Relaxed surfaces of AgAsS (Pnma)

Miller indices refer to the conventional cell with roughly a = 12.1 Å, b = 4.0 Å, c = 6.1 Å. A slab's termination, or an adsorbate's site, needn't be the most stable one. Unless it was free, the lattice is the bulk crystal's, which may come from another functional.

A (011) slab (16 Ag, 16 As and 16 S atoms), relaxed in r2SCAN+rVV10:
48
Lattice="7.1338 0 0 0 11.9743 0 0 0 25.2557" pbc="T T F"
As 0.148 6.225 7.295
As 3.715 11.737 7.295
S 4.182 7.869 7.511
S 0.615 10.093 7.511
S 4.639 1.752 7.694
S 1.072 4.235 7.694
Ag 7.076 2.044 8.03
Ag 3.509 3.943 8.03
As 5.044 5.988 8.244
As 1.477 11.973 8.244
Ag 1.772 7.971 8.295
Ag 5.339 9.99 8.295
Ag 5.005 2.063 10.21
Ag 1.438 3.924 10.21
As 5.322 6.203 10.735
As 1.755 11.759 10.735
S 2.081 7.808 10.826
S 5.648 10.154 10.826
S 2.594 1.83 11.082
S 6.161 4.157 11.082
As 6.485 0.165 11.376
As 2.918 5.822 11.376
Ag 6.839 8.105 11.675
Ag 3.272 9.856 11.675
Ag 2.816 2.118 13.58
Ag 6.382 3.869 13.58
As 3.169 6.152 13.88
As 6.736 11.809 13.88
S 7.06 7.818 14.174
S 3.493 10.144 14.174
S 0.439 1.82 14.429
S 4.006 4.167 14.429
As 4.333 0.216 14.521
As 0.766 5.771 14.521
Ag 4.649 8.05 15.046
Ag 1.083 9.911 15.046
As 4.611 0.001 17.011
Ag 0.748 1.984 16.96
Ag 4.315 4.003 16.96
As 1.044 5.986 17.011
Ag 2.578 8.031 17.226
Ag 6.145 9.93 17.226
S 5.016 7.74 17.562
S 1.449 10.222 17.562
S 5.473 1.881 17.745
S 1.906 4.106 17.745
As 2.373 0.238 17.961
As 5.94 5.75 17.961
